Relaxed surfaces of WAl (P4/nmm)

Miller indices refer to the conventional cell with roughly a = 3.1 Å, c = 6.2 Å. A slab's termination, or an adsorbate's site, needn't be the most stable one. Unless it was free, the lattice is the bulk crystal's, which may come from another functional.

A (001) slab (6 Al and 6 W atoms), relaxed in PBEsol:
12
Lattice="3.2384 0 0 0 3.2384 0 0 0 30.7073" pbc="T T F"
Al 2.429 2.429 7.464
W 0.81 0.81 8.844
W 2.429 2.429 10.263
Al 0.81 0.81 11.726
Al 2.429 2.429 13.178
W 0.81 0.81 14.671
W 2.429 2.429 16.036
Al 0.81 0.81 17.529
Al 2.429 2.429 18.982
W 0.81 0.81 20.444
W 2.429 2.429 21.863
Al 0.81 0.81 23.243
